Relaxed point defects in Y2Si2O7 (C2/m)

Each is one defect in a periodic cell, named by the atoms that it adds and removes. Nearby atoms may have rearranged, and its site needn't be the most stable one. Unless it was free, the lattice is the bulk crystal's, which may come from another functional.

One interstitial F atom (FO42Si12Y12, charge +1), loosely relaxed in r2SCAN:
67
Lattice="1.9284 0 -9.2661 0.9642 -8.9924 -4.633 -10.3257 -4.4962 0.007" pbc="T T T"
O -6.087 -12.155 -12.895
O -2.606 -10.348 -12.843
O -0.039 -8.996 -12.607
Si -2.957 -9.008 -11.977
O -4.537 -9.083 -11.575
O 2.346 -8.984 -11.567
Si -6.128 -9.008 -11.196
Si 0.755 -8.993 -11.195
O -2.124 -8.994 -10.579
O 1.277 -4.52 -10.609
O -6.478 -10.351 -10.333
O -6.406 -7.668 -10.307
O 0.411 -7.652 -10.324
O -2.977 -5.826 -10.346
Y -1.613 -7.152 -9.393
Y -5.022 -11.718 -9.34
Y 1.857 -6.274 -9.269
Y 1.882 -2.789 -9.302
Y -1.586 -1.763 -9.258
Y -5.016 -6.264 -9.237
O -3.606 -10.327 -8.271
O -3.562 -7.644 -8.255
O -7.069 -5.838 -8.261
O -0.141 -3.153 -8.262
O -6.969 -12.129 -8.225
O -0.2 -5.843 -8.244
O -7.902 -9.016 -7.965
O -4.444 -4.517 -7.959
F -1.357 -9.002 -7.894
O 0.869 -8.959 -7.666
Si -3.91 -8.986 -7.376
Si -7.368 -4.498 -7.374
Si -0.458 -4.484 -7.367
O -5.489 -8.921 -6.977
O -2.038 -4.429 -6.942
Si -7.078 -8.983 -6.566
Si -3.622 -4.518 -6.573
Si -0.34 -8.989 -6.534
O -3.07 -8.997 -5.977
O -6.524 -4.5 -5.989
O 0.373 -4.479 -5.974
O -7.347 -10.32 -5.668
O -7.404 -7.638 -5.694
O -0.547 -7.63 -5.736
O -3.921 -5.852 -5.688
O -3.973 -3.178 -5.702
O -0.545 -1.34 -5.685
Y -2.58 -1.844 -4.755
Y -5.958 -6.256 -4.704
Y 0.926 -6.215 -4.66
Y -5.954 -11.733 -4.602
Y -2.563 -7.244 -4.603
Y 0.911 -2.722 -4.635
O -4.591 -7.666 -3.593
O -7.929 -5.845 -3.595
O -1.116 -5.838 -3.646
O -1.153 -3.146 -3.626
O -8.867 -8.973 -3.334
O -5.487 -4.479 -3.346
Si -1.449 -4.506 -2.757
Si -7.972 -4.493 -2.71
O -3.051 -4.533 -2.414
Si -4.627 -4.473 -1.96
O -9.459 -4.479 -1.888
O -7.2 -4.498 -1.3
O -4.872 -3.133 -1.064
O -1.494 -1.365 -1.116

One interstitial F atom (FO42Si12Y12, charge +3), loosely relaxed in r2SCAN:
67
Lattice="1.9284 0 -9.2661 0.9642 -8.9924 -4.633 -10.3257 -4.4962 0.007" pbc="T T T"
O -6.092 -12.171 -12.922
O -2.622 -10.342 -12.858
O -0.069 -9.002 -12.586
Si -2.992 -9.019 -11.968
O 2.347 -8.996 -11.588
O -4.551 -9.2 -11.524
Si -6.151 -8.997 -11.229
Si 0.767 -8.993 -11.188
O -2.134 -8.987 -10.586
O 1.133 -4.466 -10.545
O -6.573 -10.341 -10.406
O -3.032 -5.809 -10.366
O -6.402 -7.659 -10.341
O 0.412 -7.654 -10.317
Y -5.037 -11.608 -9.503
Y -1.607 -7.144 -9.415
Y 1.841 -6.257 -9.267
Y 1.896 -2.765 -9.297
Y -5.03 -6.293 -9.235
Y -1.58 -1.88 -9.079
O -6.942 -12.138 -8.332
O -3.576 -10.346 -8.276
O -3.534 -7.668 -8.256
O -0.229 -5.85 -8.232
O -7.036 -5.849 -8.248
O -0.053 -3.163 -8.194
O -7.732 -9.037 -8.023
O -4.437 -4.53 -7.99
F -1.061 -8.987 -7.946
Si -3.843 -9.012 -7.392
Si -7.369 -4.503 -7.386
Si -0.452 -4.5 -7.346
O 0.976 -8.537 -7.021
O -2.038 -4.286 -6.992
O -5.339 -8.943 -6.75
Si -7.008 -9.042 -6.579
Si -3.609 -4.502 -6.604
Si -0.994 -8.942 -6.266
O -2.729 -9.013 -6.103
O -6.504 -4.484 -6.01
O 0.36 -4.524 -5.952
O -7.406 -7.691 -5.762
O -7.354 -10.369 -5.703
O -3.851 -5.849 -5.709
O -3.992 -3.186 -5.71
O -0.525 -1.325 -5.655
O -0.738 -7.511 -5.619
Y -5.935 -6.354 -4.92
Y -2.55 -1.852 -4.785
Y 0.934 -2.754 -4.695
Y -5.995 -11.724 -4.597
Y 0.899 -6.218 -4.63
Y -2.592 -7.108 -4.358
O -7.802 -5.921 -3.721
O -4.671 -7.668 -3.591
O -1.082 -5.789 -3.555
O -1.159 -3.1 -3.595
O -8.856 -8.948 -3.375
O -5.756 -4.463 -3.25
Si -7.508 -4.519 -2.967
Si -1.491 -4.444 -2.733
O -3.161 -4.57 -2.601
O -9.393 -4.898 -2.263
Si -4.663 -4.463 -1.964
O -7.464 -4.516 -1.332
O -4.891 -3.132 -1.07
O -1.548 -1.344 -1.001

One interstitial F atom (FO42Si12Y12, charge +2, atomic moments summing to 0.8 μB), loosely relaxed in r2SCAN:
67
Lattice="1.9284 0 -9.2661 0.9642 -8.9924 -4.633 -10.3257 -4.4962 0.007" pbc="T T T"
O -6.089 -12.155 -12.916
O -2.63 -10.352 -12.866
O -0.071 -8.994 -12.576
Si -2.988 -9.03 -11.973
O 2.348 -8.996 -11.601
O -4.545 -9.166 -11.514
Si -6.146 -9.012 -11.216
Si 0.772 -8.996 -11.185
O -2.121 -8.991 -10.595
O 1.133 -4.464 -10.547
O -6.545 -10.347 -10.365
O -3.01 -5.823 -10.375
O -6.425 -7.663 -10.346
O 0.431 -7.658 -10.303
Y -5.039 -11.66 -9.432
Y -1.601 -7.148 -9.411
Y -5.029 -6.272 -9.276
Y 1.847 -6.238 -9.267
Y 1.889 -2.763 -9.291
Y -1.587 -1.842 -9.127
O -6.995 -12.167 -8.322
O -3.562 -10.335 -8.288
O -3.525 -7.657 -8.268
O -7.041 -5.84 -8.26
O -0.221 -5.841 -8.222
O -0.079 -3.154 -8.218
O -7.732 -9.022 -8.009
F -1.021 -8.998 -7.972
O -4.429 -4.536 -7.989
Si -3.811 -9 -7.394
Si -7.365 -4.493 -7.394
Si -0.455 -4.482 -7.345
O -2.037 -4.291 -6.966
O -5.32 -8.947 -6.769
O 0.962 -8.486 -6.713
Si -6.987 -9.018 -6.572
Si -3.615 -4.497 -6.598
Si -0.869 -8.899 -6.285
O -2.694 -9.012 -6.122
O -6.511 -4.482 -6.014
O 0.373 -4.496 -5.959
O -7.387 -7.672 -5.75
O -7.331 -10.347 -5.704
O -3.855 -5.839 -5.703
O -4.001 -3.179 -5.708
O -0.512 -1.338 -5.664
O -0.804 -7.449 -5.607
Y -5.925 -6.319 -4.866
Y -2.55 -1.853 -4.792
Y 0.915 -6.235 -4.686
Y -5.985 -11.756 -4.636
Y 0.936 -2.747 -4.64
Y -2.606 -7.1 -4.36
O -7.771 -5.972 -3.699
O -4.667 -7.682 -3.596
O -1.168 -3.12 -3.6
O -1.056 -5.807 -3.548
O -8.854 -8.985 -3.364
O -5.742 -4.464 -3.277
Si -7.71 -4.564 -2.9
Si -1.49 -4.465 -2.738
O -9.597 -4.964 -2.592
O -3.154 -4.609 -2.614
Si -4.676 -4.479 -1.996
O -7.445 -4.516 -1.314
O -4.86 -3.145 -1.089
O -1.541 -1.324 -0.974

One interstitial F atom (FO84Si24Y24, charge -1), relaxed in r2SCAN:
133
Lattice="7.848 8.9924 -4.6377 7.848 -8.9924 -4.6377 -12.8035 0 -4.6237" pbc="T T T"
Si 3.983 -0.022 -12.018
O 2.409 0.006 -11.577
Si 0.829 0.008 -11.166
Si 7.71 -0.003 -11.187
O 1.379 -4.461 -10.611
O -2.072 -0.01 -10.58
O 4.821 -0.032 -10.624
O 11.688 0.045 -10.588
O 1.363 4.516 -10.582
O -2.847 -5.79 -10.283
O -2.949 -3.128 -10.288
O 3.944 -3.144 -10.302
O 0.512 -1.336 -10.294
O 7.421 -1.343 -10.301
O 0.531 1.335 -10.26
O 7.386 1.337 -10.32
O -2.946 3.025 -10.293
O 3.962 3.176 -10.296
O -2.672 5.644 -10.193
Y 8.835 -2.759 -9.277
Y 1.922 -2.736 -9.264
Y -1.524 -1.75 -9.257
Y 5.37 -1.749 -9.278
Y 5.35 1.712 -9.298
Y 1.921 2.778 -9.264
Y 8.803 2.753 -9.292
Y -1.506 7.25 -9.262
Y -1.5 -7.247 -9.244
Y -1.506 1.709 -9.232
Y -4.959 2.753 -9.239
O 3.312 1.337 -8.266
O -3.564 7.643 -8.281
O -3.55 -7.658 -8.241
O -0.1 -5.818 -8.203
O -0.108 -3.148 -8.228
O 6.795 -3.128 -8.244
O 10.24 -1.35 -8.245
O -3.567 -1.347 -8.23
O 3.337 -1.335 -8.238
O -3.546 1.334 -8.212
O 10.183 1.322 -8.245
O 6.792 3.024 -8.235
O -0.125 3.177 -8.231
O -0.07 5.864 -8.201
O -4.411 -4.5 -7.955
O 5.914 -0.009 -7.952
O -4.397 4.525 -7.984
O 2.466 -4.462 -7.922
O -0.976 -0.034 -7.906
O 12.785 0.037 -7.922
O 2.483 4.517 -7.948
Si -7.272 -4.555 -7.361
Si 6.434 -4.449 -7.353
Si 3.016 0.007 -7.364
Si 9.907 -0.017 -7.356
Si 6.396 4.348 -7.37
Si -7.275 4.561 -7.386
Si -0.409 -4.472 -7.316
Si -3.862 -0.007 -7.345
Si -0.411 4.517 -7.339
O 1.444 -8.969 -6.954
O -2.007 -4.469 -6.958
O 11.788 -4.347 -6.988
O 8.323 -0.079 -6.956
O 1.437 -0.01 -6.954
O 11.803 4.172 -7.028
O 4.861 -4.348 -6.921
O -5.443 0.002 -6.937
O 4.846 4.17 -6.877
O -1.996 4.556 -6.937
Si -3.591 -4.481 -6.555
Si 10.214 -4.449 -6.555
Si 6.74 -0.016 -6.552
Si -3.595 4.528 -6.578
Si 3.272 -4.432 -6.508
Si -7.028 0.026 -6.545
Si -0.137 -0.027 -6.512
Si 10.253 4.349 -6.535
Si 3.27 4.437 -6.531
O 7.291 -4.48 -5.975
O 3.864 0.041 -5.985
O 7.262 4.419 -6
O 0.392 -4.468 -5.91
O -9.933 0.008 -5.941
O -3.04 -0.005 -5.95
O 0.41 4.49 -5.938
O 6.339 -7.52 -5.716
O 3.009 -5.807 -5.665
O -3.922 -3.131 -5.693
O -7.333 -1.32 -5.669
O 6.409 -1.348 -5.661
O -0.447 1.33 -5.65
O 6.465 1.324 -5.664
O 2.865 3.118 -5.666
O -3.893 3.177 -5.694
O 3.066 5.807 -5.665
O 2.935 -3.124 -5.594
O -0.442 -1.353 -5.612
O -7.32 1.36 -5.645
O 6.446 7.843 -5.581
Y 7.901 6.255 -4.871
Y 7.879 -6.247 -4.703
Y -2.499 1.743 -4.651
Y 4.405 1.791 -4.683
Y 4.396 -7.203 -4.589
Y 7.815 -2.757 -4.63
Y -5.923 -2.733 -4.631
Y -2.495 -1.744 -4.628
Y 4.361 -1.692 -4.636
Y 0.923 2.746 -4.564
Y -5.923 2.8 -4.63
Y 4.439 7.299 -4.634
Y 0.901 -2.739 -4.402
O -1.332 -3.352 -3.7
O 2.355 -1.148 -3.691
O 5.865 5.866 -3.68
O 5.936 -5.874 -3.603
O 5.736 -3.184 -3.603
O -4.518 -1.322 -3.586
O -4.523 1.358 -3.618
O 2.465 1.473 -3.555
O -1.156 3.203 -3.612
O 5.789 3.186 -3.607
O 1.538 -4.574 -3.267
O -8.807 -0.004 -3.307
O -1.912 0.007 -3.316
O 4.966 0.049 -3.323
O 1.511 4.511 -3.296
Si -4.82 0.028 -2.712
Si 2.055 0.127 -2.717
F 0.475 -2.149 -2.319
O 0.478 0.448 -2.316
Si -1.099 0.126 -1.915

One interstitial Na atom (NaO42Si12Y12, charge -1), loosely relaxed in r2SCAN:
67
Lattice="1.9284 0 -9.2661 0.9642 -8.9924 -4.633 -10.3257 -4.4962 0.007" pbc="T T T"
O -5.944 -12.11 -12.881
O -2.74 -10.199 -12.814
O -0.059 -8.857 -12.59
Si -2.943 -8.796 -11.994
O 2.368 -8.656 -11.716
O -4.518 -8.653 -11.615
Si -6.072 -8.876 -11.179
Si 0.818 -8.841 -11.231
O 1.378 -4.495 -10.658
O -2.117 -8.851 -10.598
O -6.271 -10.248 -10.317
O -6.437 -7.578 -10.259
O 0.458 -7.611 -10.251
O -2.913 -5.88 -10.228
Y -8.335 -10.759 -9.349
Y -5.006 -11.74 -9.215
Y -4.95 -6.202 -9.175
Y 1.897 -2.804 -9.228
Y -1.515 -7.243 -9.004
Y -1.613 -1.807 -8.789
O -3.554 -10.366 -8.253
O -0.169 -3.401 -8.279
O -7.089 -12.206 -8.199
O 0.207 -6.011 -8.186
O -7.075 -5.795 -8.196
O -3.648 -7.707 -8.12
O -7.783 -9.013 -7.958
O -4.329 -4.437 -7.97
O -0.956 -9.178 -7.915
Si -0.451 -4.743 -7.363
Si -7.327 -4.416 -7.362
Si -3.886 -9.089 -7.298
O -1.959 -5.443 -7.276
O -5.448 -9.17 -6.834
Si -3.323 -4.316 -6.612
Si -0.137 -9.107 -6.508
Si -7.046 -9.037 -6.521
O -3.023 -9.159 -5.92
O 0.297 -4.552 -5.923
O -6.623 -4.468 -5.918
O -0.324 -1.291 -5.842
O -7.339 -7.668 -5.679
O -0.398 -7.717 -5.698
O -4.189 -3.089 -5.697
O -7.411 -10.354 -5.637
O -3.869 -5.638 -5.629
Y -2.506 -1.83 -5.127
Y -2.503 -7.203 -4.861
Y -5.895 -6.167 -4.688
Y 0.931 -2.77 -4.667
Y -5.904 -11.734 -4.638
Y 0.942 -6.276 -4.605
O -4.477 -7.551 -3.694
O -7.955 -5.881 -3.614
O -1.105 -5.87 -3.648
O -1.202 -3.146 -3.643
O -8.85 -8.96 -3.302
O -5.409 -4.501 -3.231
Si -1.401 -4.533 -2.776
Si -8.279 -4.574 -2.691
O -2.976 -4.535 -2.311
Na -2.96 -2.217 -2.311
O -9.841 -4.73 -2.224
Si -4.556 -4.554 -1.851
O -7.426 -4.514 -1.306
O -4.746 -3.154 -0.992
O -1.473 -1.387 -0.893

One interstitial Na atom (NaO42Si12Y12, charge -3), loosely relaxed in r2SCAN:
67
Lattice="1.9284 0 -9.2661 0.9642 -8.9924 -4.633 -10.3257 -4.4962 0.007" pbc="T T T"
Y -4.012 -11.842 -13.813
O -6.041 -12.367 -12.913
O -2.624 -10.256 -12.862
O 0.033 -8.842 -12.613
Si -2.874 -8.858 -12.042
O -4.48 -8.7 -11.739
Si -6.037 -8.86 -11.279
O 2.289 -7.951 -11.337
Si 0.78 -8.629 -11.179
O 1.366 -4.288 -10.697
O -2.164 -8.875 -10.592
O -6.25 -10.248 -10.457
O -2.849 -5.787 -10.359
O -6.393 -7.6 -10.31
O 0.157 -7.423 -10.261
Y 1.867 -6.184 -9.527
Y -4.957 -11.804 -9.447
Y -4.905 -6.245 -9.319
Y -1.49 -1.726 -9.104
Y -1.607 -7.113 -8.985
Y -8.392 -7.184 -8.793
O -0.106 -5.554 -8.456
O -7.069 -12.113 -8.333
O -3.499 -10.456 -8.291
O -3.775 -7.823 -8.226
O -6.679 -5.932 -8.197
O -4.142 -4.549 -8.016
O -7.755 -9.155 -7.945
O -0.979 -9.011 -7.87
O -0.11 -3.059 -7.852
Si -3.872 -9.187 -7.346
Si -7.602 -4.697 -7.335
Si -0.78 -4.602 -7.232
O -1.993 -5.948 -6.946
O -5.403 -9.443 -6.831
Si -3.231 -4.502 -6.624
Si -6.984 -9.224 -6.524
Si -0.116 -9.034 -6.493
O -2.99 -9.087 -5.981
O 0.246 -4.713 -5.915
O -6.654 -4.556 -5.949
O -7.211 -7.791 -5.764
O -3.893 -3.093 -5.812
O -0.388 -1.012 -5.655
O -0.323 -7.737 -5.559
O -7.42 -10.445 -5.547
O -3.958 -5.616 -5.547
Y 0.956 -2.727 -5.308
Y -2.466 -7.135 -4.909
Y -2.494 -1.668 -4.798
Y -5.932 -6.205 -4.682
Y -9.396 -10.802 -4.372
O -1.071 -3.09 -3.796
O -4.438 -7.594 -3.731
O -8.063 -5.854 -3.698
O -1.185 -5.769 -3.601
O -8.836 -8.815 -3.388
O -5.438 -4.44 -3.312
Si -8.264 -4.467 -2.824
Si -1.429 -4.366 -2.813
O -3.001 -4.248 -2.42
Na 0.482 -2.332 -2.432
O 0.486 -0.061 -2.352
Si -4.554 -4.409 -1.941
O -7.423 -4.487 -1.424
O -4.842 -3.106 -0.993
O -1.308 -1.43 -1.005

One interstitial Na atom (NaO42Si12Y12, charge -2, atomic moments summing to 0.7 μB), loosely relaxed in r2SCAN:
67
Lattice="1.9284 0 -9.2661 0.9642 -8.9924 -4.633 -10.3257 -4.4962 0.007" pbc="T T T"
O -5.902 -12.109 -12.873
O -2.849 -10.137 -12.883
O -0.029 -8.834 -12.598
Si -2.961 -8.776 -11.987
O 2.386 -8.55 -11.755
O -4.526 -8.569 -11.563
Si -6.075 -8.861 -11.154
Si 0.849 -8.818 -11.245
O -2.124 -8.852 -10.607
O 1.37 -4.504 -10.639
O -6.262 -10.237 -10.297
O 0.461 -7.602 -10.259
O -6.482 -7.57 -10.243
O -2.896 -5.877 -10.243
Y -8.337 -10.765 -9.337
Y -4.979 -11.743 -9.23
Y -4.948 -6.207 -9.196
Y 1.857 -2.813 -9.203
Y -1.519 -7.276 -9.01
Y -1.657 -1.823 -8.713
O -0.199 -3.442 -8.254
O -7.071 -12.211 -8.213
O -3.6 -10.364 -8.239
O -3.685 -7.719 -8.161
O 0.214 -6.036 -8.174
O -7.099 -5.791 -8.195
O -4.305 -4.473 -7.988
O -0.943 -9.15 -7.9
O -7.792 -9.02 -7.946
Si -7.32 -4.408 -7.364
Si -3.908 -9.08 -7.301
O -1.964 -5.558 -7.284
Si -0.482 -4.789 -7.339
O -5.464 -9.155 -6.814
Si -3.317 -4.364 -6.6
Si -7.059 -9.051 -6.508
Si -0.123 -9.093 -6.499
O -3.034 -9.109 -5.933
O 0.289 -4.59 -5.907
O -6.648 -4.489 -5.91
O -4.23 -3.078 -5.786
O -0.176 -1.258 -5.828
O -7.35 -7.685 -5.662
O -0.377 -7.715 -5.668
O -7.426 -10.375 -5.64
O -3.917 -5.677 -5.642
Y -2.44 -1.916 -5.281
Y -2.5 -7.202 -4.865
Y -5.903 -6.179 -4.681
Y 0.933 -2.788 -4.65
Y -5.89 -11.743 -4.644
Y 0.943 -6.294 -4.568
O -4.471 -7.522 -3.67
O -7.954 -5.892 -3.6
O -1.107 -5.866 -3.63
O -1.137 -3.147 -3.629
O -8.83 -8.98 -3.284
O -5.4 -4.505 -3.241
Si -1.392 -4.521 -2.77
Si -8.272 -4.571 -2.699
O -2.973 -4.49 -2.325
Na -2.946 -2.154 -2.34
O -9.828 -4.692 -2.231
Si -4.55 -4.542 -1.856
O -7.418 -4.52 -1.317
O -4.773 -3.158 -0.994
O -1.439 -1.378 -0.893

One interstitial Na atom (NaO42Si12Y12, atomic moments summing to 0.6 μB), loosely relaxed in r2SCAN:
67
Lattice="1.9284 0 -9.2661 0.9642 -8.9924 -4.633 -10.3257 -4.4962 0.007" pbc="T T T"
O -5.922 -12.115 -12.897
O -2.857 -10.219 -12.852
O 0.026 -8.882 -12.543
Si -2.997 -8.848 -11.984
O -7.877 -13.154 -11.652
O -4.545 -8.653 -11.527
Si 0.905 -8.853 -11.182
Si -6.11 -8.933 -11.147
O -2.128 -8.885 -10.617
O 1.367 -4.511 -10.632
O -6.293 -10.296 -10.273
O -6.5 -7.614 -10.269
O 0.489 -7.596 -10.245
O -2.916 -5.876 -10.238
Y -4.939 -11.781 -9.261
Y -8.377 -10.729 -9.273
Y -4.985 -6.274 -9.272
Y -1.521 -7.294 -9.155
Y 1.859 -2.765 -9.231
Y -1.66 -1.777 -8.773
O -3.542 -10.351 -8.307
O -6.994 -12.176 -8.239
O -3.591 -7.686 -8.168
O -0.029 -5.928 -8.193
O -7.055 -5.81 -8.218
O -0.144 -3.278 -8.217
O -0.956 -9.151 -7.965
O -4.41 -4.516 -7.994
O -7.864 -8.996 -7.938
Si -7.266 -4.432 -7.373
Si -3.883 -9.067 -7.344
Si -0.423 -4.611 -7.322
O -2.018 -4.799 -6.967
O -5.468 -9.127 -6.944
Si -0.142 -9.045 -6.555
Si -3.608 -4.599 -6.59
Si -7.05 -9.037 -6.541
O -6.485 -4.495 -5.958
O -3.062 -9.149 -5.937
O 0.371 -4.532 -5.912
O -7.402 -10.38 -5.687
O -0.471 -7.668 -5.741
O -3.986 -5.925 -5.723
O -3.885 -3.279 -5.676
O -0.192 -1.242 -5.694
O -7.327 -7.698 -5.647
Y -2.358 -1.779 -5.124
Y -5.925 -11.758 -4.71
Y -2.507 -7.292 -4.739
Y -9.36 -7.295 -4.605
Y 0.937 -6.3 -4.615
Y -5.951 -6.234 -4.631
O -4.502 -7.585 -3.643
O -7.97 -5.865 -3.606
O -1.113 -5.877 -3.649
O -1.164 -3.172 -3.647
O -8.842 -9.033 -3.287
O -5.374 -4.512 -3.262
Si -1.39 -4.545 -2.763
Si -8.271 -4.526 -2.726
O -9.842 -4.543 -2.286
O -2.969 -4.519 -2.311
Na -2.965 -2.192 -2.315
Si -4.55 -4.55 -1.862
O -7.424 -4.539 -1.341
O -4.767 -3.168 -0.991
O -1.435 -1.338 -0.956

One interstitial Mg atom (MgO42Si12Y12, charge +2), loosely relaxed in r2SCAN:
67
Lattice="1.9284 0 -9.2661 0.9642 -8.9924 -4.633 -10.3257 -4.4962 0.007" pbc="T T T"
O -5.934 -12.08 -12.876
O -2.644 -10.329 -12.702
O 0.031 -8.849 -12.534
Si -2.97 -8.884 -11.993
O -7.867 -13.228 -11.608
O -4.542 -8.829 -11.629
Si -6.105 -8.943 -11.161
Si 0.909 -8.859 -11.168
O -2.133 -8.85 -10.602
O 1.366 -4.472 -10.616
O -6.354 -10.283 -10.261
O -6.389 -7.605 -10.27
O 0.508 -7.637 -10.177
O -2.853 -5.805 -10.222
Y -5.009 -11.733 -9.214
Y -8.365 -7.218 -9.244
Y -4.947 -6.227 -9.234
Y 1.912 -6.179 -9.235
Y -1.521 -7.276 -9.142
Y -1.563 -1.739 -8.804
O -7.073 -12.161 -8.198
O -3.392 -10.436 -8.187
O -6.998 -5.773 -8.216
O -0.214 -5.777 -8.153
O 0.013 -3.115 -8.182
O -3.564 -7.722 -8.137
O -0.972 -9.228 -7.969
O -4.35 -4.457 -7.993
O -7.84 -8.961 -7.926
Si -7.247 -4.408 -7.355
Si -3.846 -9.094 -7.308
Si -0.407 -4.412 -7.293
O -5.431 -9.206 -6.951
O -1.994 -4.045 -6.909
Si -0.136 -9.093 -6.567
Si -3.593 -4.402 -6.569
Si -7.017 -9.014 -6.532
O -3.003 -9.207 -5.911
O -6.449 -4.45 -5.945
O 0.376 -4.48 -5.882
O -0.324 -1.314 -5.808
O -7.262 -7.659 -5.654
O -0.437 -7.724 -5.739
O -3.788 -5.779 -5.727
O -4.015 -3.111 -5.67
O -7.387 -10.332 -5.648
Y -2.402 -1.746 -5.131
Y -5.921 -11.709 -4.679
Y -2.475 -7.268 -4.73
Y -5.894 -6.182 -4.653
Y -9.31 -7.238 -4.61
Y 0.949 -6.256 -4.614
O -4.505 -7.648 -3.705
O -7.905 -5.839 -3.612
O -1.142 -5.808 -3.647
O -1.238 -3.043 -3.59
O -8.903 -8.974 -3.273
O -5.357 -4.481 -3.253
Si -1.367 -4.475 -2.756
Si -8.259 -4.534 -2.696
O -2.955 -4.289 -2.303
Mg -2.928 -2.177 -2.335
O -9.834 -4.709 -2.235
Si -4.541 -4.479 -1.855
O -7.389 -4.493 -1.321
O -1.561 -1.444 -1.054
O -4.688 -3.046 -1.031

One interstitial Mg atom (MgO42Si12Y12), loosely relaxed in r2SCAN:
67
Lattice="1.9284 0 -9.2661 0.9642 -8.9924 -4.633 -10.3257 -4.4962 0.007" pbc="T T T"
Y -4.106 -11.627 -13.653
O -6.126 -12.216 -12.827
O -2.462 -10.383 -12.784
O 0.061 -9.128 -12.591
Si -2.836 -9.046 -11.949
O -4.434 -9.217 -11.587
Si 0.825 -9.085 -11.162
Si -6.026 -9.023 -11.224
O 1.332 -4.566 -10.648
O -2.054 -8.98 -10.535
O -6.395 -10.337 -10.327
O -6.289 -7.668 -10.35
O 0.51 -7.722 -10.318
O -2.899 -5.575 -10.187
Y 1.905 -2.811 -9.375
Y -5.01 -11.67 -9.298
Y -1.511 -7.152 -9.343
Y 1.912 -6.277 -9.341
Y -4.988 -6.181 -9.254
O -6.922 -12.13 -8.26
O -3.626 -10.215 -8.274
O -3.491 -7.534 -8.259
O -0.064 -5.834 -8.281
O -0.101 -3.145 -8.305
O -7.008 -5.888 -8.237
O -7.821 -9.006 -7.993
O -0.956 -8.893 -7.972
O -4.449 -4.477 -7.848
Si -3.842 -8.864 -7.369
Si -0.384 -4.483 -7.423
Si -7.324 -4.575 -7.311
O 1.46 -8.818 -7.019
O -5.424 -8.712 -6.99
O -1.981 -4.522 -7.042
O -8.863 -4.685 -6.801
Si -6.994 -8.919 -6.602
Si -0.114 -8.912 -6.591
Si -3.518 -4.517 -6.55
O -3.023 -8.921 -5.968
O 0.431 -4.493 -6.026
O -6.432 -4.517 -5.938
O -7.197 -10.263 -5.701
O -7.378 -7.605 -5.7
O -0.458 -7.6 -5.712
O -0.498 -1.387 -5.599
O -3.789 -5.775 -5.515
O -3.765 -3.244 -5.491
Y -9.252 -10.77 -4.795
Y -5.976 -6.291 -4.623
Y 0.937 -2.801 -4.644
Y -2.417 -1.662 -4.499
Y -2.313 -7.294 -4.442
Mg -3.425 -4.47 -3.901
O -1.103 -3.438 -3.761
O -4.549 -7.681 -3.554
O -7.956 -5.821 -3.572
O -8.696 -8.992 -3.388
O -0.514 -6.225 -3.427
O -5.302 -4.467 -3.288
Si -1.299 -4.88 -2.844
Si -8.238 -4.451 -2.714
O -3.248 -3.528 -2.047
Si -4.727 -4.177 -1.744
O -7.474 -4.457 -1.288
O -1.322 -1.294 -1.128
O -5.325 -2.887 -0.998
Y -3.447 -1.819 -0.234

One interstitial Mg atom (MgO42Si12Y12, charge -2), loosely relaxed in r2SCAN:
67
Lattice="1.9284 0 -9.2661 0.9642 -8.9924 -4.633 -10.3257 -4.4962 0.007" pbc="T T T"
O -2.631 -10.34 -12.967
O -5.719 -11.886 -12.566
O 0.056 -8.987 -12.544
Si -2.936 -9.011 -12.066
O -4.49 -9.027 -11.559
Si -6.074 -8.987 -11.192
Si 0.877 -9.048 -11.158
O -2.071 -9 -10.703
O 1.363 -4.429 -10.571
O -2.938 -5.843 -10.445
O -6.433 -10.282 -10.277
O -6.413 -7.65 -10.336
O 0.573 -7.793 -10.107
Y -5.027 -11.841 -9.516
Y -4.977 -6.227 -9.443
Y -8.387 -10.683 -9.259
Y -1.616 -7.273 -9.256
Y -8.397 -7.173 -9.255
Y -1.522 -1.737 -9.332
O -7.002 -12.308 -8.425
Mg 0.699 -9.109 -8.364
O -3.665 -10.382 -8.33
O -3.651 -7.683 -8.325
O -6.867 -5.872 -8.273
O -0.151 -5.773 -8.31
O -1.186 -9.064 -8.202
O -0.054 -3.091 -8.226
O -4.294 -4.555 -8.118
O -7.867 -8.983 -7.981
Si -7.354 -4.415 -7.59
Si -3.879 -9.036 -7.425
Si -0.377 -4.451 -7.369
O -5.462 -9.019 -6.983
O -1.96 -4.316 -7.007
O -8.814 -4.616 -6.735
Si -3.547 -4.474 -6.69
Si -7.035 -9.019 -6.595
O -6.455 -4.588 -6.129
O -3.095 -9.006 -6.003
O 0.432 -4.485 -5.964
Si 0.2 -8.744 -5.916
O -3.743 -5.812 -5.784
O -3.961 -3.148 -5.846
O -7.354 -10.362 -5.737
O -7.331 -7.68 -5.738
O -0.733 -7.362 -5.745
O -0.47 -1.349 -5.583
Y -5.808 -6.259 -4.908
Y -5.947 -11.795 -4.742
Y -2.596 -1.805 -4.699
Y -9.35 -10.761 -4.594
Y -9.225 -7.226 -4.589
Y -2.498 -7.222 -4.608
O -9.33 -13.031 -4.431
O -4.556 -7.69 -3.697
O -1.06 -3.157 -3.64
O -7.427 -6.167 -3.522
O -1.045 -5.872 -3.485
O -5.273 -4.467 -3.48
O -8.812 -8.993 -3.322
Si -8.222 -4.801 -2.995
Si -1.352 -4.467 -2.72
O -2.944 -4.478 -2.364
Si -4.545 -4.491 -2.039
O -7.591 -4.518 -1.472
O -4.845 -3.165 -1.128
O -1.46 -1.266 -0.958
